Relaxed structures from a DFT study of the aqueous cleavage of the Si-Si bond of Si(OH)F2-SiH3 (a cluster model of silicon) by water; 3 further explicit waters

They can include metastable forms and fragments. Learned potentials proposed many of the starting structures.

The reactants' complex (2 F, 12 H, 5 O and 2 Si atoms, singlet), relaxed in B3LYP-D4 in a continuum of water:
21
pbc="F F F"
O 0.069 -1.61 0.717
Si 0.878 -1.797 -0.668
F 2.441 -1.641 -0.291
F 0.775 -3.341 -1.139
Si 0.288 -0.393 -2.441
O 1.16 0.152 2.609
O -1.64 1.916 -0.04
O -2.283 -0.578 0.739
O 0.968 2.151 0.733
H -0.886 -1.243 0.718
H -1.186 -0.421 -2.594
H 0.748 0.982 -2.137
H 0.939 -0.887 -3.678
H 2.057 -0.115 2.861
H 0.826 -0.577 2.043
H -0.695 2.034 0.238
H -2.129 2.618 0.416
H -2.117 0.359 0.441
H -2.867 -0.964 0.068
H 1.539 1.906 -0.011
H 1.116 1.447 1.413

The products' complex (2 F, 12 H, 5 O and 2 Si atoms, singlet), relaxed in B3LYP-D4 in a continuum of water:
21
pbc="F F F"
O 2.005 -0.177 -1.039
Si 2.381 0.01 0.504
F 3.933 -0.379 0.64
F 2.371 1.56 0.928
Si -0.705 2.682 0.334
O -0.385 -0.374 -2.055
O 1.508 -0.783 1.587
O -0.138 -2.694 0.932
O -2.178 -1.158 -0.115
H -2.099 3.074 0.007
H -0.704 1.306 0.883
H 0.117 2.731 -0.898
H -0.155 3.623 1.341
H -3.01 -1.576 -0.388
H -0.679 0.456 -2.459
H -1.078 -0.604 -1.392
H 0.899 -1.543 1.321
H 1.06 -0.23 -1.39
H 0.205 -3.252 0.217
H -2.435 -0.451 0.499
H -0.912 -2.221 0.544

An intermediate (2 F, 12 H, 5 O and 2 Si atoms, singlet), relaxed in B3LYP-D4 in a continuum of water:
21
pbc="F F F"
O 0.32 1.32 0.653
Si -0.631 0.813 -0.669
F 0.572 -0.394 -1.01
F -1.824 2.028 -0.293
Si -0.417 1.78 -2.797
O 2.653 -1.493 0.354
O -0.948 -2.014 1.808
O 1.127 -0.579 2.207
O -1.724 -0.429 -0.318
H -0.056 2.077 1.128
H 0.028 3.199 -2.674
H -1.734 1.808 -3.495
H 0.547 1.095 -3.703
H 1.992 -1.196 -0.31
H 2.692 -2.459 0.267
H -1.633 -1.969 2.493
H 0.299 -1.196 2.163
H 0.839 0.244 1.67
H 1.82 -1.021 1.597
H -2.611 -0.102 -0.106
H -1.311 -1.512 1.035

An intermediate (2 F, 12 H, 5 O and 2 Si atoms, singlet), relaxed in B3LYP-D4 in a continuum of water:
21
pbc="F F F"
O -1.252 -0.493 -0.753
Si 0.251 -1.227 -0.68
F -0.179 -2.472 -1.766
F 0.427 -2.304 0.545
Si 2.058 -0.622 -2.045
O -0.486 0.027 2.915
O 0.76 0.072 0.618
O 0.69 2.592 -0.17
O -2.789 0.102 1.481
H -1.854 -0.902 -1.396
H 2.708 0.659 -1.661
H 3.089 -1.695 -1.985
H 1.609 -0.509 -3.459
H -1.403 0.047 2.537
H -0.414 -0.823 3.377
H 0.319 0.025 1.53
H 0.728 1.032 0.321
H -0.161 2.812 -0.581
H 1.346 2.733 -0.872
H -2.291 -0.051 0.645
H -3.156 0.995 1.399

An intermediate (2 F, 12 H, 5 O and 2 Si atoms, singlet), relaxed in B3LYP-D4 in a continuum of water:
21
pbc="F F F"
O 0.116 -0.46 -1.473
Si 1.39 0.441 -1.863
F 2.648 -0.542 -1.996
F 1.256 1.069 -3.33
Si -2.653 0.754 -0.421
O 0.237 1.221 1.378
O 0.522 -2.549 0.246
O 1.721 1.647 -0.85
O 1.118 -1.07 2.142
H -0.739 -0.014 -1.055
H -3.67 -0.372 -0.41
H -3.238 1.612 -1.526
H -3.161 1.539 0.777
H 0.307 -1.9 -0.468
H -0.621 1.06 0.903
H 0.863 -1.742 1.342
H -0.296 -3.045 0.414
H 1.279 1.626 0.037
H 0.05 1.886 2.061
H 0.779 -0.135 1.886
H 2.089 -1.025 2.207
